Relaxed structures from a DFT study of interstitial O near the interface of amorphous HfO2 on amorphous InGaZn4O7

They can include metastable forms and reference structures, such as a clean host or a free molecule. Learned potentials proposed many of the starting structures, and made any amorphous part.

A periodic cell (Ga11Hf40In11O158Zn44, charge -2), relaxed in r2SCAN:
264
Lattice="11 0 0 0 11 0 0 0 26.5684" pbc="T T T"
O 4.382 8.593 0.115
O 10.94 7.091 0.541
O 2.952 6.452 0.659
In 1.424 2.501 0.851
O 9.709 9.466 0.853
O 6.734 8.949 0.953
Zn 7.329 7.099 1.131
Zn 0.138 10.765 1.056
O 6.173 5.518 1.307
O 1.887 9.958 1.362
Zn 5.905 1.79 1.454
O 1.277 4.468 1.484
Zn 2.892 8.355 1.479
O 5.168 10.983 1.49
In 7.982 10.477 1.595
O 10.839 1.544 1.983
Zn 4.437 6.004 1.985
Zn 3.323 0.056 2.129
O 7.814 1.437 2.228
Zn 10.167 7.897 2.186
O 2.599 1.839 2.465
O 5.408 3.209 2.632
Zn 5.518 9.17 2.604
O 8.904 4.094 2.697
Zn 6.931 4.353 2.705
Ga 9.294 2.325 2.797
O 8.429 7.234 2.762
O 4.242 7.775 2.877
Zn 1.434 5.161 3.246
O 3.438 5.403 3.587
O 0.105 6.513 3.644
O 7.059 9.995 3.591
Zn 0.98 1.841 3.731
In 3.686 3.217 3.73
O 10.317 9.18 3.863
O 4.04 10.503 3.943
In 9.03 5.702 4.139
Zn 5.799 0.329 4.407
O 1.688 3.544 4.433
O 10.065 1.842 4.477
O 2.206 8.353 4.543
Zn 8.246 8.765 4.511
O 7.057 4.893 4.607
Ga 3.589 6.992 4.646
Zn 10.194 10.925 4.735
Ga 0.422 7.955 4.763
O 4.826 2.038 5.05
O 1.338 0.298 5.112
Ga 2.789 10.023 5.152
Zn 6.282 3.318 5.389
O 8.3 7.21 5.622
O 7.609 1.931 5.747
O 5.052 7.359 5.701
O 10.012 4.92 5.874
Zn 1.035 4.659 5.993
Zn 9.308 2.989 6.062
Zn 6.53 6.134 6.101
O 8.941 10.226 6.055
O 2.428 6.087 6.223
O 5.926 10.75 6.36
O 0.143 7.922 6.574
Ga 7.662 0.384 6.745
Ga 1.232 1.376 6.661
Zn 4.742 1.318 6.831
O 5.406 4.473 6.849
Zn 5.344 8.93 6.767
O 0.507 2.999 6.933
O 3.278 9.46 6.88
In 9.442 6.63 7.309
O 2.895 1.117 7.436
Zn 10.294 9.569 7.39
Zn 3.728 5.231 7.463
Zn 2.069 7.691 7.546
O 0.114 0.332 7.703
O 7.552 5.755 7.936
O 8.64 3.028 7.989
Zn 10.463 3.699 8.442
In 6.681 3.773 8.431
O 6.369 8.431 8.389
O 5.331 2.076 8.517
Ga 2.719 10.475 8.475
O 7.747 0.288 8.59
O 10.603 5.575 8.73
O 9.443 8.404 8.741
O 3.529 6.987 8.848
O 1.468 9.137 8.841
O 2.789 4.207 8.858
Zn 3.352 2.427 9.191
Ga 0.307 0.857 9.472
Zn 4.667 8.431 9.482
O 4.246 10.327 9.603
Zn 5.874 0.666 9.682
Zn 8.559 1.773 9.651
In 6.76 6.549 9.659
In 7.782 9.436 9.745
O 2.082 0.825 9.864
O 10.499 2.428 9.914
O 5.414 4.967 10.073
In 10.967 8.907 10.338
In 3.313 5.524 10.4
O 10.146 10.802 10.355
O 7.361 3.138 10.501
Ga 10.299 5.897 10.484
O 8.451 6.114 10.918
O 6.047 8.046 10.902
O 4.1 2.127 11.046
O 0.584 7.076 11.07
O 7.003 10.972 11.066
Zn 5.599 3.384 11.361
In 3.361 0.024 11.519
O 8.944 8.857 11.491
Zn 8.419 4.248 11.686
O 10.431 4.53 11.736
Zn 10.727 2.594 11.855
O 1.631 9.8 11.927
O 2.303 4.623 12.082
O 3.727 6.88 12.127
Zn 9.216 10.723 12.114
Zn 2.102 7.962 12.165
O 9.102 1.635 12.39
Zn 2.759 2.707 12.379
Zn 8.289 7.402 12.542
Ga 5.168 7.971 12.581
O 4.712 9.767 12.607
Zn 6.404 10.802 12.886
O 1.062 1.833 12.988
Zn 0.616 5.443 13.045
O 5.159 4.021 13.187
O 6.538 7.04 13.442
O 3.733 0.974 13.464
O 8.193 4.135 13.629
Zn 3.517 5.165 13.585
Zn 0.997 10.867 13.642
O 6.549 1.609 13.821
O 1.367 7.153 13.767
O 10.157 10.017 13.809
Ga 8.273 2.288 13.892
O 9.526 6.693 13.903
Zn 6.482 5.104 14.001
Zn 10.721 8.175 14.274
O 7.132 9.608 14.286
O 2.966 3.241 14.408
O 10.955 4.297 14.641
Zn 4.068 10.29 14.584
Hf 4.813 2.253 14.674
O 4.499 8.234 14.737
O 2.164 9.762 14.878
Hf 1.155 2.714 14.984
O 9.307 1.56 15.245
Hf 9.284 5.268 15.334
Hf 8.734 10.367 15.327
O 3.105 5.789 15.422
Hf 2.555 7.743 15.402
Hf 6.499 7.867 15.521
O 0.968 0.89 15.618
O 7.266 5.92 15.639
O 4.745 0.711 16.037
O 5.121 3.792 16.046
O 0.619 7.976 16.137
O 8.45 8.384 16.104
O 8.205 3.787 16.283
O 7.512 0.471 16.541
O 10.227 10.032 16.596
O 1.852 3.331 16.825
Hf 1.286 10.293 16.847
O 5.355 6.564 17.022
O 5.856 9.105 17.015
Hf 3.404 4.657 17.093
O 9.811 6.046 17.132
Hf 8.719 2.064 17.247
O 2.874 8.772 17.192
Hf 6.601 4.725 17.387
Hf 10.059 8.061 17.427
Hf 5.831 0.074 17.658
O 1.941 0.688 18.089
O 10.258 3.521 18.081
Hf 4.446 7.923 18.187
O 10.152 1.034 18.308
O 2.961 6.217 18.323
O 7.225 2.87 18.354
Hf 0.913 2.302 18.516
O 4.876 4.269 18.508
O 0.289 9.394 18.637
O 7.68 5.83 18.766
O 8.725 8.658 18.909
O 7.495 0.298 19.002
O 4.718 9.873 18.971
O 5.072 1.482 19.211
Hf 9.57 5.114 19.188
O 2.303 3.778 19.259
O 0.292 6.838 19.347
Hf 9.352 10.595 19.567
O 5.614 7.408 19.828
Hf 4.18 3.216 20.085
Hf 1.84 5.655 20.096
Hf 7.203 1.982 20.328
Hf 7.646 7.662 20.284
O 8.646 3.633 20.385
Hf 1.048 8.746 20.355
O 0.63 1.975 20.521
O 2.744 7.561 20.622
O 2.381 10.289 20.563
Hf 4.342 10.953 20.562
O 10.943 4.657 20.737
O 8.981 1.11 20.849
O 8.978 6.396 20.947
O 5.884 3.399 21.119
O 10.871 10.322 21.054
O 3.326 1.648 21.199
O 3.581 5.003 21.197
O 8.341 9.498 21.28
O 6.155 0.496 21.424
Hf 10.016 2.729 21.564
Hf 4.678 7.351 21.667
Hf 1.577 0.688 21.851
O 4.696 9.422 21.895
O 10.953 7.975 22.058
O 6.698 7.964 22.152
O 1.399 5.922 22.315
Hf 10.212 5.881 22.483
O 5.746 5.861 22.637
O 7.843 2.516 22.661
Hf 6.585 10.017 22.712
Hf 9.876 9.843 22.844
O 10.833 1.136 22.941
O 1.738 3.242 22.963
Hf 6.538 4.045 22.984
O 1.648 9.711 23.024
Hf 2.957 4.668 23.145
O 10.299 3.925 23.199
O 3.56 7.247 23.364
O 8.271 5.463 23.452
Hf 1.533 7.7 23.457
O 8.277 10.869 23.544
O 4.619 3.466 23.641
O 2.341 0.979 23.803
O 8.83 8.239 23.77
Hf 7.098 7.06 24.095
O 5.724 0.585 24.223
Hf 0.546 2.437 24.487
O 10.948 6.7 24.464
O 6.062 8.874 24.498
Hf 7.75 1.474 24.66
O 10.771 9.647 24.729
Hf 4.059 1.866 24.866
Zn 9.142 4.109 24.898
O 2.451 5.638 24.867
O 7.181 3.55 24.977
Hf 1.842 10.404 25.039
O 9.541 2.075 25.092
O 5.589 6.086 25.244
O 2.13 8.371 25.284
Hf 3.895 7.128 25.482
O 2.397 2.882 25.607
Hf 9.839 8.08 25.647
O 10.988 4.079 25.741
O 3.671 0.004 25.753
O 8.164 7.005 25.913
O 0.796 0.86 26.034
Hf 5.562 10.154 26.08
O 7.316 0.314 26.284
Zn 5.912 4.379 26.272
O 5.117 2.58 26.385
Hf 1.092 5.622 26.419

A periodic cell (Ga11Hf40In11O158Zn44), relaxed in r2SCAN:
264
Lattice="11 0 0 0 11 0 0 0 26.5684" pbc="T T T"
O 4.389 8.601 0.139
O 10.948 7.104 0.556
O 2.949 6.461 0.66
In 1.456 2.502 0.844
O 6.775 8.953 0.907
O 9.71 9.482 0.873
Zn 7.343 7.093 1.112
Zn 0.145 10.773 1.053
O 6.176 5.536 1.317
Zn 5.905 1.777 1.422
Zn 2.856 8.351 1.447
O 1.862 9.953 1.448
O 1.281 4.465 1.465
O 5.17 10.963 1.524
In 7.986 10.498 1.589
O 10.847 1.556 2.032
Zn 4.427 6.006 1.966
Zn 3.321 0.045 2.136
Zn 10.157 7.915 2.175
O 7.795 1.424 2.331
O 2.619 1.843 2.466
Zn 5.537 9.119 2.495
O 5.399 3.226 2.572
O 8.899 4.111 2.682
Zn 6.923 4.351 2.697
Ga 9.293 2.346 2.796
O 8.422 7.242 2.785
O 4.232 7.789 2.875
Zn 1.474 5.173 3.197
O 3.449 5.406 3.603
O 7.041 9.937 3.572
Zn 0.982 1.825 3.71
In 3.732 3.201 3.724
O 0.114 6.492 3.66
O 10.259 9.168 3.899
O 3.978 10.579 3.997
In 9.04 5.698 4.124
Zn 5.781 0.233 4.351
O 1.713 3.515 4.421
O 9.96 1.873 4.537
Zn 8.209 8.69 4.465
O 7.086 4.871 4.621
Ga 3.613 7.03 4.603
O 2.189 8.348 4.565
Zn 10.136 10.933 4.717
Ga 0.402 7.954 4.758
O 5.02 2.056 5.023
O 1.263 0.283 5.09
Ga 2.739 10.024 5.163
Zn 6.366 3.349 5.473
O 8.274 7.189 5.671
O 5.045 7.357 5.712
Zn 1.042 4.707 5.859
O 10.044 4.953 5.871
Zn 6.533 6.129 6.098
O 8.882 10.358 6.085
Zn 9.552 3.059 6.153
O 2.384 6.093 6.248
O 5.996 10.826 6.347
Ga 1.177 1.355 6.626
O 0.093 7.939 6.567
O 7.749 2.395 6.716
Zn 5.378 8.966 6.726
Zn 4.675 1.289 6.753
Ga 7.676 0.477 6.913
O 0.484 3.013 6.914
O 5.36 4.502 6.88
O 3.303 9.472 6.876
In 9.465 6.575 7.326
O 2.844 1.111 7.376
Zn 10.203 9.569 7.366
Zn 3.738 5.344 7.469
Zn 1.978 7.689 7.535
O 0.015 0.369 7.675
O 7.644 5.511 7.972
O 6.349 8.312 8.329
In 6.576 3.643 8.423
O 5.219 2.001 8.488
Ga 2.715 10.455 8.454
Zn 0.761 4.014 8.586
O 7.654 0.217 8.717
O 10.741 5.618 8.721
O 9.407 8.393 8.747
O 3.453 6.945 8.829
O 1.409 9.165 8.796
O 2.674 4.173 8.871
Zn 3.344 2.372 9.2
Ga 0.297 0.839 9.422
Zn 4.654 8.355 9.444
Zn 5.785 0.553 9.629
O 9.532 2.83 9.603
In 6.753 6.456 9.603
O 4.224 10.254 9.596
O 2.082 0.786 9.814
In 7.709 9.338 9.795
O 10.998 2.632 9.858
O 5.31 4.957 10.019
In 10.941 8.93 10.324
Zn 8.298 1.403 10.361
O 7.181 3.103 10.44
In 3.279 5.563 10.449
O 10.129 10.901 10.396
Ga 10.304 5.892 10.463
O 6.09 8.019 10.846
O 8.455 6.093 10.863
O 4.041 2.117 11.048
O 6.971 0.008 11.104
O 0.564 7.098 11.067
Zn 5.498 3.41 11.384
In 3.346 0.005 11.535
Zn 8.428 4.181 11.53
O 8.968 8.861 11.489
O 10.447 4.54 11.725
Zn 10.744 2.645 11.925
O 1.597 9.813 11.909
O 2.302 4.626 12.086
O 3.727 6.946 12.063
Zn 2.079 7.981 12.178
Zn 9.37 10.642 12.24
O 9.09 1.614 12.322
Zn 2.736 2.693 12.407
Zn 8.332 7.361 12.522
Ga 5.192 7.976 12.564
O 4.743 9.767 12.574
Zn 6.398 10.817 12.945
O 1.048 1.801 12.996
Zn 0.562 5.476 13.072
O 5.128 4.042 13.193
O 6.573 7.046 13.399
O 3.732 0.949 13.466
O 8.195 4.118 13.505
Zn 3.475 5.125 13.642
Zn 1.046 10.858 13.692
O 6.545 1.635 13.809
O 1.404 7.136 13.775
Ga 8.271 2.301 13.886
Zn 6.515 5.105 13.929
O 9.582 6.662 13.863
O 10.208 9.981 13.864
Zn 10.752 8.136 14.336
O 7.171 9.605 14.284
O 2.946 3.212 14.4
O 10.932 4.257 14.619
Zn 4.092 10.274 14.6
Hf 4.805 2.247 14.692
O 4.532 8.215 14.705
O 2.194 9.735 14.877
Hf 1.14 2.693 15.012
O 9.329 1.534 15.19
Hf 9.281 5.257 15.324
Hf 2.593 7.726 15.417
Hf 8.755 10.333 15.371
O 3.102 5.765 15.454
Hf 6.521 7.851 15.519
O 0.984 0.856 15.619
O 7.268 5.894 15.591
O 4.765 0.693 16.028
O 5.091 3.769 16.058
O 8.481 8.342 16.1
O 8.193 3.749 16.203
O 0.657 7.946 16.156
O 7.542 0.464 16.544
O 10.256 9.994 16.626
O 1.841 3.314 16.823
Hf 1.318 10.273 16.873
O 5.387 6.568 17.008
O 5.886 9.102 17.007
Hf 3.391 4.642 17.142
O 9.821 6.018 17.101
Hf 8.739 2.068 17.224
O 2.916 8.775 17.184
Hf 6.604 4.712 17.364
Hf 10.106 8.021 17.465
Hf 5.85 0.07 17.666
O 1.95 0.69 18.098
O 10.252 3.51 18.057
Hf 4.483 7.921 18.188
O 10.158 1.024 18.3
O 7.247 2.862 18.324
O 2.984 6.235 18.338
Hf 0.909 2.295 18.524
O 4.896 4.275 18.514
O 0.346 9.371 18.646
O 7.692 5.806 18.727
O 8.754 8.655 18.916
O 7.495 0.282 19.009
O 4.735 9.875 18.97
O 5.092 1.488 19.211
O 2.317 3.798 19.225
Hf 9.571 5.104 19.18
O 0.266 6.809 19.303
Hf 9.356 10.596 19.57
O 5.632 7.408 19.835
Hf 4.189 3.224 20.093
Hf 1.833 5.663 20.098
Hf 7.206 1.98 20.315
Hf 7.66 7.68 20.299
O 8.649 3.625 20.376
Hf 1.068 8.77 20.386
O 0.627 1.986 20.522
O 2.734 7.557 20.647
O 2.392 10.303 20.578
Hf 4.354 10.962 20.561
O 10.941 4.658 20.742
O 8.979 1.11 20.85
O 8.971 6.388 20.94
O 5.897 3.405 21.113
O 10.872 10.334 21.056
O 3.332 1.66 21.19
O 3.571 4.989 21.203
O 8.346 9.503 21.286
O 6.16 0.508 21.433
Hf 10.007 2.731 21.572
Hf 4.686 7.357 21.675
Hf 1.58 0.712 21.852
O 4.705 9.428 21.89
O 10.951 7.966 22.061
O 6.705 7.97 22.164
O 1.398 5.915 22.322
Hf 10.209 5.882 22.476
O 5.744 5.867 22.649
O 7.855 2.522 22.673
Hf 6.587 10.024 22.717
O 1.725 3.22 22.946
Hf 9.885 9.855 22.855
O 10.831 1.135 22.952
Hf 6.538 4.051 22.98
O 1.618 9.709 23.017
Hf 2.943 4.649 23.146
O 10.297 3.927 23.208
O 8.273 5.47 23.447
O 3.571 7.278 23.371
Hf 1.541 7.693 23.459
O 4.619 3.461 23.631
O 8.278 10.87 23.563
O 2.358 0.971 23.797
O 8.836 8.248 23.783
Hf 7.104 7.061 24.099
O 5.721 0.576 24.235
Hf 0.53 2.452 24.491
O 10.959 6.707 24.482
O 6.053 8.875 24.508
Hf 7.753 1.492 24.657
O 10.767 9.67 24.752
Hf 4.057 1.866 24.858
Zn 9.132 4.129 24.904
O 2.459 5.659 24.859
O 7.176 3.561 24.979
Hf 1.833 10.412 25.022
O 9.538 2.08 25.114
O 5.595 6.098 25.26
O 2.136 8.39 25.288
Hf 3.908 7.145 25.477
O 2.39 2.901 25.582
Hf 9.846 8.085 25.646
O 10.978 4.094 25.74
O 3.66 0.011 25.775
O 8.185 6.985 25.914
O 0.807 0.872 26.057
Hf 5.558 10.168 26.065
O 7.279 0.383 26.326
Zn 5.902 4.385 26.273
O 5.102 2.589 26.381
Hf 1.086 5.634 26.397

A periodic cell (Ga11Hf40In11O158Zn44), relaxed in r2SCAN:
264
Lattice="11 0 0 0 11 0 0 0 26.5684" pbc="T T T"
O 4.384 8.588 0.139
O 10.946 7.088 0.551
O 2.946 6.449 0.661
In 1.471 2.473 0.837
O 6.77 8.938 0.922
O 9.715 9.467 0.866
Zn 7.351 7.081 1.123
Zn 0.16 10.748 1.052
O 6.176 5.524 1.308
Zn 5.91 1.756 1.42
O 1.29 4.437 1.456
Zn 2.863 8.337 1.459
O 1.862 9.933 1.506
O 5.173 10.944 1.529
In 7.991 10.476 1.594
O 10.849 1.538 2.012
Zn 4.434 5.999 1.968
Zn 3.337 0.016 2.168
Zn 10.157 7.898 2.173
O 7.798 1.4 2.334
O 2.625 1.813 2.463
Zn 5.551 9.108 2.535
O 5.412 3.202 2.573
O 8.902 4.084 2.685
Zn 6.929 4.34 2.681
Ga 9.298 2.321 2.793
O 8.437 7.217 2.788
O 4.237 7.776 2.879
Zn 1.492 5.149 3.186
O 3.463 5.388 3.598
O 7.069 9.919 3.589
Zn 0.976 1.807 3.683
In 3.738 3.179 3.714
O 0.13 6.457 3.659
O 10.288 9.15 3.896
O 4.027 10.559 4.027
In 9.045 5.668 4.129
Zn 5.833 0.231 4.395
O 1.721 3.486 4.404
O 9.983 1.836 4.523
Zn 8.243 8.696 4.519
O 7.062 4.891 4.593
Ga 3.629 7.013 4.619
O 2.206 8.353 4.575
Ga 0.426 7.927 4.737
Zn 10.162 10.905 4.748
O 5.003 2.047 5.034
O 1.293 0.284 5.133
Ga 2.776 10.015 5.184
Zn 6.335 3.372 5.44
O 8.298 7.154 5.678
O 5.087 7.404 5.683
Zn 1.085 4.743 5.846
O 10.055 4.888 5.868
Zn 6.526 6.136 6.081
O 8.94 10.232 6.115
Zn 9.613 3.003 6.189
O 2.453 6.115 6.201
O 6.122 10.847 6.374
Ga 1.325 1.497 6.55
O 0.128 7.84 6.55
O 7.619 2.455 6.714
Zn 5.463 9 6.699
Zn 4.792 1.282 6.79
O 0.746 3.135 6.945
O 5.349 4.542 6.883
O 3.325 9.437 6.901
Ga 7.872 0.521 6.983
O 2.911 1.079 7.349
In 9.475 6.515 7.322
Zn 10.273 9.462 7.372
O 9.681 1.452 7.503
Zn 3.711 5.322 7.489
Zn 2.017 7.729 7.476
O 10.91 0.606 7.646
O 7.655 5.502 7.985
O 6.35 8.304 8.335
In 6.605 3.635 8.373
Ga 2.706 10.484 8.432
O 5.208 2.03 8.539
O 1.199 9.367 8.583
Zn 0.727 3.96 8.732
O 10.705 5.59 8.748
O 7.584 0.213 8.777
O 3.388 6.99 8.846
O 9.4 8.371 8.773
O 2.683 4.209 8.912
Zn 3.347 2.409 9.223
Zn 4.654 8.352 9.422
Ga 0.276 1.032 9.52
Zn 5.739 0.524 9.626
In 6.759 6.455 9.599
O 4.172 10.237 9.605
O 2.074 0.818 9.774
In 7.693 9.33 9.809
O 10.837 2.716 9.906
O 5.338 4.941 10.04
In 10.93 9.01 10.303
O 10.082 10.963 10.344
Zn 8.234 1.351 10.421
O 7.375 3.142 10.393
In 3.292 5.574 10.464
Ga 10.303 5.971 10.474
O 6.069 8.017 10.846
O 8.446 6.165 10.884
O 0.59 7.182 10.998
O 6.896 0.001 11.137
O 4.064 2.125 11.066
Zn 5.574 3.391 11.348
In 3.341 0.024 11.538
O 8.964 8.914 11.502
Zn 8.418 4.301 11.623
Zn 10.762 2.715 11.844
O 10.414 4.636 11.762
O 1.575 9.84 11.859
O 2.286 4.641 12.093
O 3.712 6.949 12.082
Zn 2.063 8.004 12.164
Zn 9.401 10.683 12.244
O 9.08 1.649 12.29
Zn 2.733 2.711 12.403
Zn 8.314 7.423 12.551
Ga 5.18 7.981 12.563
O 4.707 9.763 12.587
O 1.02 1.844 12.987
Zn 6.37 10.809 12.975
Zn 0.579 5.481 13.104
O 5.14 4.037 13.159
O 6.554 7.054 13.41
O 3.705 0.954 13.474
O 8.176 4.134 13.551
Zn 3.49 5.135 13.627
Zn 1.038 10.904 13.7
O 6.538 1.644 13.803
O 1.386 7.163 13.76
Ga 8.267 2.305 13.873
O 9.551 6.699 13.888
O 10.208 10.008 13.867
Zn 6.479 5.113 13.966
Zn 10.744 8.159 14.341
O 7.166 9.604 14.29
O 2.946 3.228 14.395
O 10.928 4.289 14.64
Zn 4.073 10.281 14.612
Hf 4.799 2.255 14.688
O 4.521 8.233 14.725
O 2.169 9.745 14.864
Hf 1.135 2.716 15.004
O 9.317 1.545 15.18
Hf 9.271 5.282 15.338
O 3.094 5.778 15.435
Hf 2.58 7.738 15.412
Hf 8.747 10.342 15.378
Hf 6.509 7.863 15.531
O 0.981 0.88 15.618
O 7.254 5.909 15.606
O 4.761 0.703 16.024
O 5.093 3.788 16.036
O 8.471 8.358 16.115
O 8.191 3.771 16.22
O 0.649 7.94 16.156
O 7.537 0.473 16.547
O 10.259 10.002 16.617
O 1.839 3.333 16.818
Hf 1.314 10.289 16.875
O 5.365 6.572 17.014
O 5.878 9.11 17.017
Hf 3.385 4.662 17.131
O 9.807 6.032 17.121
Hf 8.732 2.083 17.223
O 2.905 8.793 17.177
Hf 6.595 4.719 17.373
Hf 10.104 8.034 17.471
Hf 5.843 0.079 17.673
O 1.946 0.707 18.093
O 10.245 3.519 18.058
Hf 4.466 7.929 18.192
O 10.147 1.031 18.296
O 7.235 2.86 18.324
O 2.969 6.245 18.331
Hf 0.901 2.31 18.522
O 4.881 4.272 18.502
O 0.342 9.385 18.644
O 7.675 5.809 18.736
O 8.751 8.659 18.921
O 7.482 0.277 19.014
O 4.719 9.884 18.969
O 5.085 1.49 19.212
O 2.304 3.805 19.228
Hf 9.557 5.111 19.187
O 0.265 6.828 19.311
Hf 9.349 10.602 19.57
O 5.622 7.418 19.834
Hf 4.178 3.227 20.09
Hf 1.822 5.666 20.102
Hf 7.194 1.979 20.319
Hf 7.65 7.687 20.302
O 8.639 3.626 20.374
Hf 1.059 8.77 20.385
O 0.615 1.99 20.517
O 2.728 7.56 20.645
O 2.383 10.308 20.569
Hf 4.344 10.964 20.564
O 10.931 4.663 20.739
O 8.97 1.111 20.85
O 8.961 6.391 20.941
O 5.887 3.407 21.111
O 10.862 10.333 21.055
O 3.321 1.666 21.182
O 3.565 4.992 21.2
O 8.335 9.505 21.288
O 6.15 0.51 21.437
Hf 9.995 2.732 21.572
Hf 4.678 7.356 21.676
Hf 1.571 0.714 21.844
O 4.695 9.429 21.893
O 10.943 7.963 22.059
O 6.695 7.971 22.167
O 1.391 5.911 22.319
Hf 10.198 5.884 22.48
O 5.74 5.864 22.642
O 7.848 2.521 22.669
Hf 6.576 10.025 22.724
O 10.827 1.133 22.95
O 1.716 3.217 22.943
Hf 9.875 9.848 22.853
Hf 6.531 4.048 22.98
O 1.618 9.7 23.001
Hf 2.937 4.644 23.144
O 10.289 3.926 23.206
O 8.265 5.466 23.447
O 3.563 7.266 23.37
Hf 1.533 7.688 23.456
O 4.612 3.456 23.63
O 8.272 10.866 23.565
O 2.367 0.964 23.78
O 8.831 8.239 23.779
Hf 7.096 7.058 24.101
O 5.719 0.57 24.235
Hf 0.524 2.448 24.489
O 10.953 6.7 24.475
O 6.049 8.87 24.513
Hf 7.747 1.484 24.664
O 10.768 9.656 24.741
Hf 4.058 1.855 24.854
Zn 9.126 4.122 24.903
O 2.452 5.648 24.858
O 7.171 3.553 24.977
Hf 1.834 10.405 24.998
O 9.534 2.072 25.112
O 5.587 6.087 25.253
O 2.135 8.387 25.282
Hf 3.9 7.135 25.478
O 2.386 2.889 25.573
Hf 9.844 8.075 25.644
O 10.971 4.087 25.733
O 3.655 -0.001 25.772
O 8.18 6.981 25.913
O 0.81 0.852 26.047
Hf 5.552 10.154 26.078
O 7.278 0.37 26.33
Zn 5.897 4.374 26.271
O 5.1 2.575 26.38
Hf 1.085 5.617 26.4
